Relaxed surfaces of Ra3In2O5I2 (I4/mmm)

Miller indices refer to the conventional cell with roughly a = 4.3 Å, c = 29.1 Å. A slab's termination, or an adsorbate's site, needn't be the most stable one. Unless it was free, the lattice is the bulk crystal's, which may come from another functional.

A (001) slab (2 I, 2 In, 5 O and 3 Ra atoms), relaxed in r2SCAN+rVV10:
12
Lattice="4.3306 0 0 0 4.3306 0 0 0 27.5709" pbc="T T F"
I 0 0 7.94
Ra 2.165 2.165 9.721
O 2.165 0 11.476
O 0 2.165 11.476
In 0 0 11.728
O 0 0 13.785
Ra 2.165 2.165 13.785
In 0 0 15.843
O 2.165 0 16.095
O 0 2.165 16.095
Ra 2.165 2.165 17.85
I 0 0 19.631

A (001) slab (4 I, 4 In, 10 O and 6 Ra atoms), relaxed in r2SCAN+rVV10 with the first 14 atoms held:
24
Lattice="4.3306 0 0 0 4.3306 0 0 0 42.0608" pbc="T T F"
O 0 0 13.785
Ra 2.165 2.165 13.785
In 0 0 15.845
O 2.165 0 16.102
O 0 2.165 16.102
Ra 2.165 2.165 17.858
I 0 0 19.611
I 2.165 2.165 22.45
Ra 0 0 24.203
O 2.165 0 25.959
O 0 2.165 25.959
In 2.165 2.165 26.216
Ra 0 0 28.275
O 2.165 2.165 28.275
I 0 0 7.94
Ra 2.165 2.165 9.721
O 2.165 0 11.476
O 0 2.165 11.476
In 0 0 11.728
In 2.165 2.165 30.333
O 2.165 0 30.585
O 0 2.165 30.585
Ra 0 0 32.34
I 2.165 2.165 34.121
